Relaxed structures from a DFT study of these cases:
- the reaction Cu* + Hacnac(g) → Cu(acnac)* + H* (on O) (acnac = 4-iminopent-2-en-2-olate) at a top Cu atom (originally bonded to 1 O) on bare Cu2O(111)
- the reaction Cu(acnac)* + H* (on O) → Cu vacancy holding 1 H + Cu(acnac)(g) (acnac = 4-iminopent-2-en-2-olate) at a top Cu atom (originally bonded to 1 O) on bare Cu2O(111)
- the reaction Cu* + Hacnac(g) → Cu vacancy holding 1 H + Cu(acnac)(g) (acnac = 4-iminopent-2-en-2-olate) at a top Cu atom (originally bonded to 1 O) on bare Cu2O(111)
- the vacancy left by removing a top Cu atom (originally bonded to 1 O) and putting 1 H in its place on bare Cu2O(111)
- the etch reaction 1/2 Cu2O(s) + Hacnac(g) → Cu(acnac)(g) + 0.5 H2O(g) (acnac = 4-iminopent-2-en-2-olate) of bulk Cu2O (Pn-3m)
- a top Cu atom (originally bonded to 1 O) carrying 1 acnac (the surface has 1 H on its O atoms; acnac = 4-iminopent-2-en-2-olate) on bare Cu2O(111)

They can include metastable forms and reference structures, such as a clean host or a free molecule. Learned potentials proposed many of the starting structures, and made any amorphous part.

A molecule (C5CuH8NO), relaxed in r2SCAN+rVV10:
16
C5CuH8NO
Cu -2.007 -0.041 1.486
O -1.447 1.614 0.9
C -0.41 1.398 0.157
C 0.19 2.652 -0.418
C 0.189 0.167 -0.156
C -0.117 -1.173 0.209
C 0.792 -2.235 -0.351
N -1.124 -1.543 0.991
H -0.566 3.174 -1.008
H 0.472 3.321 0.398
H 1.061 2.458 -1.04
H 1.053 0.251 -0.803
H 1.823 -2.06 -0.037
H 0.493 -3.229 -0.021
H 0.779 -2.212 -1.442
H -1.18 -2.543 1.138
